Relaxed structures from a DFT study of the Σ5 (110)/(7-10)[001] asymmetric tilt grain boundary in fcc Rh

They can include metastable forms and reference structures, such as a clean host or a free molecule. Learned potentials proposed many of the starting structures, and made any amorphous part.

One form of the boundary (Rh192), relaxed in r2SCAN:
192
Lattice="7.6012 0 0.0004 0 13.4372 0.0041 -3.7982 0.4763 26.4003" pbc="T T T"
Rh 6.649 7.395 0.645
Rh 2.852 10.072 0.623
Rh 2.848 2.025 0.677
Rh 6.651 2.024 0.689
Rh 2.848 4.717 0.688
Rh 6.653 4.705 0.672
Rh 2.852 7.392 0.655
Rh 6.651 10.072 0.665
Rh 2.853 12.753 0.654
Rh 6.649 12.771 0.672
Rh 0.947 0.668 1.975
Rh 4.755 0.668 1.993
Rh 0.951 3.374 2.029
Rh 4.75 3.372 2.037
Rh 0.944 6.052 2.041
Rh 4.755 6.054 2.021
Rh 0.945 8.729 2.034
Rh 4.756 8.73 2.033
Rh 0.916 11.411 2.009
Rh 4.784 11.41 2.009
Rh 2.851 10.16 3.228
Rh 2.854 7.332 3.284
Rh 6.646 7.338 3.26
Rh 2.85 12.768 3.276
Rh 2.851 2.04 3.366
Rh 6.651 2.008 3.372
Rh 2.854 4.708 3.379
Rh 6.647 4.712 3.395
Rh 6.651 10.081 3.387
Rh 6.651 12.741 3.396
Rh 0.976 0.738 4.599
Rh 4.726 0.738 4.609
Rh 0.952 11.343 4.715
Rh 4.749 11.345 4.715
Rh 0.93 3.354 4.76
Rh 4.771 3.353 4.768
Rh 0.94 6.136 4.824
Rh 4.758 6.132 4.825
Rh 1.46 8.774 4.838
Rh 4.252 8.774 4.833
Rh 6.656 8.333 5.494
Rh 2.85 4.727 5.947
Rh 2.85 12.83 5.875
Rh 6.652 4.773 5.974
Rh 6.655 1.761 6.088
Rh 2.846 1.963 6.077
Rh 2.852 10.432 6.625
Rh -0.947 10.704 6.623
Rh 0.446 12.882 6.681
Rh 5.256 12.88 6.685
Rh 2.854 7.169 6.754
Rh 0.9 8.887 7.275
Rh 4.806 8.89 7.272
Rh -0.95 6.945 7.523
Rh 1.008 5.245 7.678
Rh 4.696 5.239 7.679
Rh 0.947 1.54 8.119
Rh 4.756 1.541 8.12
Rh -0.948 3.383 8.06
Rh 2.851 3.37 8.118
Rh 2.851 13.035 8.452
Rh 0.961 11.118 8.649
Rh 4.743 11.117 8.65
Rh -0.948 13.047 8.71
Rh -0.948 9.249 9.034
Rh 2.851 9.205 9.007
Rh 0.955 7.317 9.327
Rh 4.748 7.319 9.319
Rh -0.95 5.46 9.639
Rh 2.851 5.516 9.588
Rh 0.947 3.614 9.88
Rh 4.755 3.615 9.878
Rh -0.952 1.735 10.144
Rh 2.854 1.7 10.093
Rh 1 13.276 10.348
Rh 4.704 13.278 10.348
Rh -0.948 11.375 10.645
Rh 2.852 11.391 10.579
Rh 0.959 9.505 10.891
Rh 4.745 9.504 10.887
Rh -0.947 7.638 11.192
Rh 2.851 7.636 11.178
Rh 0.954 5.746 11.49
Rh 4.75 5.748 11.477
Rh 2.851 3.857 11.728
Rh -0.948 3.855 11.759
Rh 0.952 1.985 11.999
Rh 4.752 1.985 12.004
Rh -0.948 13.534 12.25
Rh 2.852 13.537 12.273
Rh 0.956 11.666 12.514
Rh 4.748 11.674 12.497
Rh -0.948 9.795 12.767
Rh 2.852 9.798 12.759
Rh 4.76 7.905 13.049
Rh 0.945 7.908 13.06
Rh 2.859 6.014 13.341
Rh -0.956 6.017 13.351
Rh 0.952 4.124 13.641
Rh 4.752 4.127 13.633
Rh -0.944 2.248 13.903
Rh 2.848 2.255 13.886
Rh 0.952 0.384 14.127
Rh 4.753 0.388 14.151
Rh -0.948 11.936 14.396
Rh 2.853 11.936 14.402
Rh 4.753 10.066 14.642
Rh 0.953 10.065 14.672
Rh -0.946 8.173 14.923
Rh 2.85 8.175 14.91
Rh 0.953 6.286 15.222
Rh 4.751 6.284 15.209
Rh -0.941 4.418 15.513
Rh 2.845 4.416 15.509
Rh 0.952 2.531 15.821
Rh 4.753 2.547 15.755
Rh -0.9 0.644 16.052
Rh 2.804 0.645 16.052
Rh 0.95 12.221 16.307
Rh 4.756 12.186 16.256
Rh -0.951 10.306 16.522
Rh 2.857 10.308 16.52
Rh 0.953 8.405 16.813
Rh 4.754 8.462 16.761
Rh -0.944 6.602 17.082
Rh 2.849 6.605 17.074
Rh 0.953 4.717 17.393
Rh 4.752 4.673 17.367
Rh 4.752 0.875 17.691
Rh -0.939 2.804 17.75
Rh 2.843 2.804 17.752
Rh 0.954 0.886 17.948
Rh 4.753 10.539 18.34
Rh 0.954 10.551 18.282
Rh -0.952 12.381 18.28
Rh 2.858 12.381 18.281
Rh -0.891 8.682 18.722
Rh 2.796 8.676 18.722
Rh 4.754 6.976 18.878
Rh -1.002 5.031 19.128
Rh 2.904 5.034 19.126
Rh 0.95 6.753 19.647
Rh -1.451 1.042 19.715
Rh 3.359 1.039 19.719
Rh 4.751 3.218 19.777
Rh 0.952 3.49 19.775
Rh 0.958 11.958 20.324
Rh -2.85 12.161 20.312
Rh -2.848 9.148 20.426
Rh 0.954 1.091 20.526
Rh 0.954 9.195 20.453
Rh -2.851 5.588 20.907
Rh -0.448 5.147 21.567
Rh 2.344 5.147 21.562
Rh -0.954 7.79 21.576
Rh 2.864 7.786 21.577
Rh -0.967 10.569 21.633
Rh 2.874 10.567 21.641
Rh -0.945 2.577 21.685
Rh 2.853 2.579 21.686
Rh -0.921 13.183 21.791
Rh 2.828 13.184 21.801
Rh -2.847 1.18 23.004
Rh -2.846 3.841 23.013
Rh -2.843 9.21 23.005
Rh 0.95 9.213 23.021
Rh -2.847 11.913 23.028
Rh 0.953 11.881 23.034
Rh 0.954 1.153 23.124
Rh -2.842 6.583 23.14
Rh 0.95 6.589 23.117
Rh 0.953 3.762 23.172
Rh -0.98 2.512 24.391
Rh 2.888 2.511 24.392
Rh -0.951 5.191 24.367
Rh 2.859 5.192 24.367
Rh -0.951 7.868 24.38
Rh 2.861 7.869 24.359
Rh -0.945 10.549 24.363
Rh 2.853 10.547 24.371
Rh -0.95 13.253 24.407
Rh 2.857 13.253 24.425
Rh -2.845 1.151 25.728
Rh 0.952 1.168 25.746
Rh -2.846 3.85 25.736
Rh 0.952 6.53 25.745
Rh -2.849 9.216 25.728
Rh 0.957 9.205 25.712
Rh -2.847 11.897 25.711
Rh 0.956 11.896 25.723
Rh 0.953 3.85 25.778
Rh -2.844 6.526 25.755
